Relaxed point defects in Al4SiC4 (P63mc)

Each is one defect in a periodic cell, named by the atoms that it adds and removes. Nearby atoms may have rearranged, and its site needn't be the most stable one. Unless it was free, the lattice is the bulk crystal's, which may come from another functional.

One interstitial Co atom (Al56C56CoSi14, charge +1, atomic moments summing to 1.7 μB), loosely relaxed in r2SCAN:
127
Lattice="-6.5521 -5.6743 0 -8.1901 2.8371 0 -1.638 2.8371 -21.687" pbc="T T T"
Al -11.468 -0.939 -19.908
Al -8.192 -0.94 -19.91
Al -13.106 1.897 -19.908
Al -9.83 1.897 -19.91
Al -6.554 1.897 -19.909
Al -3.278 1.897 -19.91
Al -8.192 4.734 -19.909
C -8.193 -2.832 -19.593
C -13.108 0.004 -19.591
C -9.831 0.005 -19.593
C -6.556 0.004 -19.59
C -11.469 2.842 -19.591
C -8.193 2.841 -19.594
C -4.917 2.842 -19.594
Si -8.196 -2.829 -17.737
Si -13.11 0.005 -17.733
Si -9.831 0.007 -17.736
Si -6.559 0.008 -17.733
Si -11.469 2.846 -17.733
Si -8.195 2.843 -17.738
Si -4.918 2.848 -17.737
C -14.746 -0.94 -17.142
C -11.459 -0.936 -17.144
C -8.191 -0.939 -17.141
C -13.101 1.9 -17.142
C -9.822 1.898 -17.141
C -6.548 1.906 -17.143
C -3.275 1.906 -17.144
Al -14.729 -0.96 -15.191
Al -11.464 -0.961 -15.193
Al -8.2 -0.933 -15.189
Al -4.907 -0.945 -15.196
Al -9.815 1.905 -15.189
Al -6.56 1.893 -15.191
Al -3.252 1.897 -15.193
C -8.186 -2.834 -14.186
C -13.101 -0.041 -14.239
C -9.835 -0.007 -14.184
C -6.579 0.017 -14.231
C -3.242 0.017 -14.232
C -8.188 2.834 -14.183
C -4.904 2.831 -14.189
Al -13.103 -1.904 -13.193
Al -9.831 -1.898 -13.18
Al -6.55 -1.894 -13.243
Al -11.476 0.938 -13.239
Al -8.196 0.946 -13.187
Al -4.91 0.944 -13.242
Al -9.822 3.787 -13.192
Co -4.918 -0.947 -11.739
C -13.087 -1.963 -11.265
C -8.252 0.961 -11.254
C -1.584 0.985 -11.263
C -9.827 -1.901 -11.243
C -6.531 -1.884 -11.25
C -11.486 0.947 -11.246
C -4.904 0.92 -11.249
Al -8.171 -2.819 -10.89
Al -9.854 -0.005 -10.892
Al -8.185 2.837 -10.869
Al -4.901 2.809 -10.885
Al -13.108 -0.158 -10.76
Al -6.674 0.08 -10.759
Al -3.142 0.072 -10.762
Al -9.823 -1.893 -9.063
Al -6.546 -1.888 -8.978
Al -11.47 0.943 -8.991
Al -4.907 0.939 -8.975
Al -8.245 0.955 -8.962
Al -13.086 -1.948 -8.932
Al -1.598 0.984 -8.945
C -11.437 -2.851 -8.705
C -8.184 -2.812 -8.706
C -13.104 -0.026 -8.709
C -9.85 -0.015 -8.705
C -6.569 0.016 -8.713
C -3.249 0.008 -8.71
C -8.188 2.834 -8.692
Si -11.437 -2.848 -6.837
Si -8.192 -2.822 -6.838
Si -4.908 -2.846 -6.833
Si -9.831 -0.02 -6.838
Si -6.558 0.001 -6.836
Si -3.262 -0.006 -6.834
Si -8.185 2.833 -6.825
C -13.096 -1.901 -6.269
C -6.552 -1.893 -6.271
C -11.469 0.938 -6.268
C -8.197 0.941 -6.263
C -4.915 0.932 -6.272
C -1.64 0.946 -6.266
C -9.83 -1.898 -6.247
Al -13.105 -1.893 -4.298
Al -9.833 -1.891 -4.286
Al -6.556 -1.891 -4.299
Al -3.281 -1.892 -4.297
Al -8.199 0.946 -4.294
Al -4.918 0.944 -4.3
Al -1.643 0.951 -4.296
C -11.469 -2.838 -3.343
C -8.189 -2.834 -3.342
C -4.915 -2.835 -3.346
C -9.83 0.004 -3.34
C -6.554 0.003 -3.347
C -3.278 0.002 -3.346
C -8.191 2.842 -3.346
Al -9.827 -3.781 -2.313
Al -6.549 -3.776 -2.314
Al -11.464 -0.94 -2.314
Al -8.186 -0.941 -2.313
Al -4.913 -0.94 -2.315
Al -1.636 -0.94 -2.315
Al -6.55 1.896 -2.314
C -9.831 -3.774 -0.417
C -6.554 -3.773 -0.417
C -11.469 -0.937 -0.416
C -8.193 -0.937 -0.416
C -4.916 -0.937 -0.418
C -1.64 -0.937 -0.417
C -6.555 1.9 -0.417
Al -6.556 -5.666 -0.054
Al -11.47 -2.83 -0.054
Al -8.194 -2.83 -0.053
Al -4.917 -2.829 -0.054
Al -9.832 0.008 -0.054
Al -6.555 0.007 -0.053
Al -3.28 0.007 -0.052

One interstitial Co atom (Al56C56CoSi14, charge -1), loosely relaxed in r2SCAN:
127
Lattice="-6.5521 -5.6743 0 -8.1901 2.8371 0 -1.638 2.8371 -21.687" pbc="T T T"
Al -11.445 -0.956 -19.939
Al -9.836 1.89 -19.886
Al -6.549 1.909 -19.929
Al -3.297 1.881 -19.937
Al -8.194 4.712 -19.879
Al -8.189 -0.946 -19.83
Al -13.108 1.885 -19.831
C -8.209 -2.857 -19.593
C -13.091 -0.027 -19.595
C -9.834 0.001 -19.577
C -6.552 0.022 -19.59
C -11.469 2.838 -19.574
C -8.195 2.819 -19.585
C -4.913 2.839 -19.575
Si -8.253 -2.974 -17.746
Si -13.041 -0.144 -17.749
Si -9.818 0.028 -17.698
Si -6.548 0.152 -17.723
Si -11.488 2.849 -17.694
Si -8.206 2.813 -17.709
Si -4.911 2.848 -17.703
C -11.429 -0.954 -17.106
C -8.187 -0.702 -17.105
C -4.912 -0.745 -17.109
C -9.847 1.895 -17.123
C -3.292 1.884 -17.101
C -6.538 1.954 -17.116
C -8.198 4.585 -17.144
Co -6.551 -1.967 -16.89
Al -8.102 -0.959 -15.165
Al -4.989 -0.964 -15.16
Al -14.746 -0.848 -15.167
Al -9.819 1.893 -15.157
Al -11.451 -0.934 -15.135
Al -6.558 1.901 -15.149
Al -3.275 1.882 -15.135
C -9.822 0.002 -14.158
C -3.279 -0.001 -14.161
C -8.194 2.849 -14.164
C -4.914 2.841 -14.17
C -8.218 -2.841 -14.108
C -13.078 -0.005 -14.111
C -6.551 0.04 -14.099
Al -13.114 -1.892 -13.17
Al -9.828 -1.886 -13.166
Al -6.555 -1.888 -13.151
Al -4.918 0.948 -13.163
Al -11.462 0.951 -13.166
Al -8.196 0.953 -13.162
Al -9.833 3.779 -13.165
C -13.104 -1.9 -11.247
C -9.83 -1.893 -11.244
C -6.551 -1.896 -11.239
C -11.465 0.945 -11.243
C -8.193 0.941 -11.241
C -4.909 0.943 -11.243
C -1.634 0.939 -11.243
Al -8.192 -2.841 -10.908
Al -13.099 -0.006 -10.91
Al -9.828 -0.001 -10.903
Al -6.549 0.001 -10.907
Al -3.271 -0.002 -10.902
Al -8.188 2.831 -10.901
Al -4.912 2.835 -10.904
Al -13.103 -1.895 -9.07
Al -9.827 -1.892 -9.071
Al -6.551 -1.895 -9.073
Al -11.467 0.945 -9.072
Al -8.189 0.942 -9.071
Al -4.912 0.944 -9.07
Al -1.635 0.943 -9.07
C -11.463 -2.838 -8.724
C -8.188 -2.838 -8.725
C -13.102 -0.003 -8.725
C -9.827 0 -8.724
C -6.548 -0.001 -8.726
C -3.273 0 -8.723
C -8.187 2.835 -8.723
Si -11.46 -2.843 -6.87
Si -8.186 -2.843 -6.87
Si -4.91 -2.845 -6.87
Si -9.824 -0.005 -6.87
Si -6.546 -0.008 -6.871
Si -3.271 -0.007 -6.869
Si -8.186 2.831 -6.869
C -13.106 -1.902 -6.266
C -9.83 -1.899 -6.266
C -6.554 -1.901 -6.267
C -11.469 0.937 -6.266
C -8.191 0.936 -6.267
C -4.916 0.938 -6.266
C -1.641 0.937 -6.265
Al -13.11 -1.897 -4.312
Al -9.834 -1.894 -4.313
Al -6.558 -1.898 -4.313
Al -3.282 -1.897 -4.313
Al -8.192 0.941 -4.314
Al -4.919 0.942 -4.312
Al -1.643 0.941 -4.311
C -11.467 -2.841 -3.335
C -8.192 -2.839 -3.337
C -4.916 -2.84 -3.337
C -9.83 -0.002 -3.337
C -6.554 -0.004 -3.335
C -3.277 -0.003 -3.332
C -8.192 2.832 -3.334
Al -9.822 -3.778 -2.321
Al -6.546 -3.783 -2.317
Al -1.633 -0.952 -2.321
Al -11.467 -0.947 -2.318
Al -8.19 -0.947 -2.322
Al -4.917 -0.95 -2.322
Al -6.55 1.891 -2.317
C -9.82 -3.776 -0.416
C -6.548 -3.783 -0.415
C -1.641 -0.952 -0.416
C -11.475 -0.949 -0.416
C -8.197 -0.945 -0.419
C -4.918 -0.941 -0.418
C -6.554 1.893 -0.413
Al -3.279 0.002 -0.079
Al -11.469 -2.835 -0.042
Al -8.173 -2.834 -0.043
Al -4.916 -2.84 -0.024
Al -9.842 -0.016 -0.043
Al -6.565 0 -0.049
Al -8.192 2.842 -0.041

One interstitial Co atom (Al56C56CoSi14, atomic moments summing to 0.9 μB), loosely relaxed in r2SCAN:
127
Lattice="-6.5521 -5.6743 0 -8.1901 2.8371 0 -1.638 2.8371 -21.687" pbc="T T T"
Al -6.547 1.918 -19.963
Al -3.297 1.878 -19.953
Al -11.446 -0.952 -19.95
Al -8.187 -0.949 -19.874
Al -13.107 1.885 -19.892
Al -9.832 1.891 -19.91
Al -8.189 4.711 -19.942
C -8.202 -2.863 -19.596
C -13.097 -0.022 -19.6
C -9.829 0 -19.579
C -6.549 0.026 -19.61
C -11.472 2.833 -19.576
C -8.193 2.825 -19.589
C -4.91 2.84 -19.583
Si -8.236 -3.012 -17.772
Si -13.059 -0.126 -17.772
Si -6.544 0.176 -17.772
Si -9.831 0.041 -17.709
Si -11.475 2.844 -17.705
Si -8.195 2.817 -17.725
Si -4.908 2.859 -17.718
C -11.442 -0.939 -17.109
C -4.907 -0.819 -17.096
C -8.191 -0.708 -17.079
C -9.834 1.91 -17.118
C -3.288 1.886 -17.103
C -6.531 1.961 -17.116
C -8.17 4.618 -17.121
Co -6.618 -1.876 -16.859
Al -14.745 -0.891 -15.133
Al -11.458 -0.936 -15.133
Al -8.145 -0.942 -15.118
Al -4.953 -0.949 -15.121
Al -9.821 1.894 -15.145
Al -6.553 1.895 -15.14
Al -3.272 1.885 -15.129
C -9.826 0.004 -14.152
C -3.279 0.001 -14.158
C -8.193 2.844 -14.162
C -4.914 2.839 -14.171
C -8.213 -2.847 -14.118
C -13.086 -0.007 -14.127
C -6.55 0.034 -14.1
Al -13.109 -1.895 -13.153
Al -9.836 -1.894 -13.15
Al -6.555 -1.89 -13.134
Al -11.459 0.946 -13.15
Al -8.193 0.959 -13.142
Al -4.922 0.953 -13.142
Al -9.839 3.775 -13.145
C -13.104 -1.902 -11.24
C -9.83 -1.897 -11.238
C -6.552 -1.9 -11.231
C -11.466 0.94 -11.237
C -8.192 0.939 -11.231
C -4.91 0.941 -11.232
C -1.636 0.936 -11.233
Al -8.192 -2.845 -10.891
Al -13.1 -0.008 -10.892
Al -9.828 -0.005 -10.888
Al -6.55 -0.003 -10.89
Al -3.273 -0.006 -10.885
Al -8.188 2.831 -10.884
Al -4.913 2.833 -10.882
Al -13.104 -1.898 -9.054
Al -9.828 -1.895 -9.054
Al -6.552 -1.896 -9.057
Al -11.467 0.94 -9.057
Al -8.19 0.941 -9.058
Al -4.913 0.941 -9.056
Al -1.638 0.94 -9.055
C -11.464 -2.84 -8.72
C -8.189 -2.841 -8.722
C -13.103 -0.005 -8.723
C -9.827 -0.003 -8.721
C -6.55 -0.003 -8.721
C -3.275 -0.005 -8.72
C -8.188 2.834 -8.72
Si -11.459 -2.844 -6.865
Si -8.184 -2.845 -6.867
Si -4.912 -2.848 -6.868
Si -9.822 -0.005 -6.867
Si -6.545 -0.009 -6.867
Si -3.271 -0.011 -6.866
Si -8.19 2.831 -6.866
C -13.106 -1.905 -6.267
C -9.829 -1.899 -6.267
C -6.554 -1.902 -6.266
C -11.471 0.932 -6.268
C -8.189 0.937 -6.268
C -4.915 0.936 -6.267
C -1.644 0.937 -6.264
Al -13.109 -1.896 -4.316
Al -9.835 -1.892 -4.317
Al -6.558 -1.899 -4.315
Al -3.282 -1.898 -4.317
Al -8.191 0.942 -4.317
Al -4.918 0.942 -4.316
Al -1.642 0.942 -4.313
C -11.466 -2.841 -3.328
C -8.191 -2.837 -3.329
C -4.915 -2.839 -3.329
C -9.83 -0.001 -3.331
C -6.553 -0.002 -3.329
C -3.276 -0.003 -3.327
C -8.19 2.834 -3.326
Al -9.819 -3.779 -2.33
Al -6.548 -3.781 -2.323
Al -1.634 -0.952 -2.331
Al -11.466 -0.946 -2.326
Al -8.19 -0.947 -2.329
Al -4.914 -0.946 -2.332
Al -6.549 1.892 -2.327
C -9.82 -3.776 -0.421
C -6.548 -3.783 -0.413
C -1.64 -0.952 -0.421
C -11.472 -0.949 -0.417
C -8.196 -0.946 -0.421
C -4.915 -0.937 -0.425
C -6.554 1.891 -0.415
Al -11.465 -2.837 -0.075
Al -8.178 -2.834 -0.061
Al -4.916 -2.835 -0.054
Al -9.837 -0.013 -0.067
Al -6.564 -0.005 -0.08
Al -3.274 0.005 -0.096
Al -8.196 2.839 -0.073

One interstitial Co atom (Al56C56CoSi14, charge +2, atomic moments summing to 0.9 μB), loosely relaxed in r2SCAN:
127
Lattice="-6.5521 -5.6743 0 -8.1901 2.8371 0 -1.638 2.8371 -21.687" pbc="T T T"
Al -11.474 -0.944 -19.916
Al -8.198 -0.943 -19.916
Al -13.112 1.893 -19.914
Al -9.836 1.893 -19.918
Al -6.56 1.893 -19.915
Al -3.283 1.893 -19.917
Al -8.198 4.73 -19.917
C -8.199 -2.836 -19.6
C -13.114 0 -19.599
C -9.838 0.001 -19.6
C -6.562 0.001 -19.598
C -11.474 2.838 -19.599
C -8.199 2.837 -19.601
C -4.923 2.837 -19.601
Si -8.202 -2.832 -17.747
Si -13.115 0.001 -17.746
Si -9.839 0.003 -17.747
Si -6.565 0.006 -17.745
Si -11.474 2.843 -17.746
Si -8.202 2.841 -17.749
Si -4.925 2.841 -17.748
C -14.751 -0.943 -17.15
C -11.467 -0.943 -17.151
C -8.197 -0.94 -17.151
C -13.107 1.898 -17.158
C -3.281 1.901 -17.151
C -9.829 1.895 -17.147
C -6.557 1.903 -17.148
Al -14.732 -0.966 -15.207
Al -11.469 -0.969 -15.208
Al -8.212 -0.935 -15.208
Al -4.913 -0.945 -15.225
Al -9.815 1.906 -15.202
Al -6.569 1.891 -15.203
Al -3.258 1.895 -15.207
C -8.197 -2.839 -14.188
C -13.106 -0.034 -14.233
C -9.835 -0.014 -14.184
C -6.58 0.011 -14.227
C -3.255 0.012 -14.223
C -8.193 2.832 -14.176
C -4.913 2.83 -14.181
Al -6.566 -1.897 -13.287
Al -11.468 0.931 -13.28
Al -4.921 0.941 -13.268
Al -13.11 -1.902 -13.194
Al -9.837 -1.905 -13.184
Al -8.2 0.939 -13.192
Al -9.825 3.79 -13.198
Co -4.897 -0.973 -11.706
C -13.088 -1.969 -11.252
C -6.507 -1.865 -11.297
C -4.92 0.868 -11.262
C -11.506 0.959 -11.278
C -1.576 1.001 -11.256
C -9.839 -1.915 -11.236
C -8.26 0.947 -11.249
Al -8.163 -2.795 -10.856
Al -9.867 -0.011 -10.874
Al -8.193 2.825 -10.86
Al -4.913 2.786 -10.868
Al -13.151 -0.17 -10.71
Al -6.691 0.064 -10.721
Al -3.145 0.109 -10.725
Al -9.838 -1.901 -9.051
Al -13.091 -1.966 -8.919
Al -11.476 0.94 -8.922
Al -4.916 0.926 -8.903
Al -8.26 0.952 -8.934
Al -1.592 0.982 -8.916
Al -6.552 -1.891 -8.813
C -11.444 -2.864 -8.7
C -8.197 -2.814 -8.7
C -13.108 -0.039 -8.697
C -9.86 -0.025 -8.702
C -6.582 0.014 -8.697
C -3.249 0.006 -8.702
C -8.192 2.827 -8.682
Si -4.907 -2.866 -6.81
Si -11.446 -2.847 -6.822
Si -8.215 -2.835 -6.82
Si -9.839 -0.029 -6.826
Si -6.567 0.012 -6.807
Si -3.265 -0.008 -6.813
Si -8.193 2.825 -6.811
C -13.105 -1.91 -6.264
C -6.56 -1.9 -6.289
C -11.475 0.932 -6.274
C -8.208 0.932 -6.26
C -4.919 0.932 -6.274
C -1.647 0.941 -6.264
C -9.838 -1.903 -6.245
Al -13.111 -1.902 -4.287
Al -9.84 -1.897 -4.277
Al -6.562 -1.896 -4.298
Al -3.286 -1.897 -4.292
Al -8.207 0.94 -4.285
Al -4.923 0.94 -4.291
Al -1.647 0.945 -4.287
C -11.475 -2.844 -3.351
C -8.193 -2.838 -3.355
C -4.922 -2.84 -3.362
C -9.838 -0.002 -3.351
C -6.559 -0.004 -3.36
C -3.283 -0.003 -3.358
C -8.198 2.834 -3.355
Al -9.834 -3.786 -2.313
Al -6.555 -3.781 -2.315
Al -11.469 -0.943 -2.313
Al -8.189 -0.948 -2.313
Al -4.918 -0.948 -2.316
Al -1.643 -0.946 -2.313
Al -6.555 1.89 -2.313
C -9.836 -3.779 -0.422
C -6.56 -3.778 -0.423
C -11.475 -0.941 -0.421
C -8.198 -0.942 -0.422
C -4.922 -0.942 -0.424
C -1.646 -0.941 -0.421
C -6.56 1.895 -0.421
Al -11.475 -2.834 -0.058
Al -8.199 -2.835 -0.057
Al -4.924 -2.834 -0.057
Al -9.838 0.003 -0.058
Al -6.561 0.002 -0.057
Al -3.285 0.003 -0.056
Al -0.009 0.004 -0.058
